Relaxed crystal structures

TaVO5 (Pnma), relaxed in HSE06:
{"group": "Pnma", "cell": {"a": 11.869, "b": 5.536, "c": 6.964}, "sites": [["Ta", "4c", 0.0591, 0.25, 0.157], ["V", "4c", 0.346, 0.25, 0.97], ["O", "4a", 0, 0, 0], ["O", "4c", 0.2057, 0.25, 0.0299], ["O", "4c", 0.4247, 0.25, 0.1742], ["O", "8d", 0.1243, -0.0023, 0.3418]]}

PbAlO(BO3) (Pnma), relaxed in HSE06:
{"group": "Pnma", "cell": {"a": 7.133, "b": 5.749, "c": 7.986}, "sites": [["Pb", "4c", 0.0786, 0.25, 0.362], ["Al", "4a", 0, 0, 0], ["B", "4c", 0.2705, 0.25, 0.7567], ["O", "4c", 0.1618, 0.25, 0.8986], ["O", "4c", 0.4056, 0.25, 0.3871], ["O", "8d", 0.1723, 0.5444, 0.1843]]}

AlSnO(BO3) (Pnma), relaxed in HSE06:
{"group": "Pnma", "cell": {"a": 7.257, "b": 5.684, "c": 7.736}, "sites": [["Sn", "4c", 0.0963, 0.25, 0.3612], ["Al", "4a", 0, 0, 0], ["B", "4c", 0.2737, 0.25, 0.7638], ["O", "4c", 0.1566, 0.25, 0.9021], ["O", "4c", 0.4027, 0.25, 0.3804], ["O", "8d", 0.1644, 0.5422, 0.1925]]}
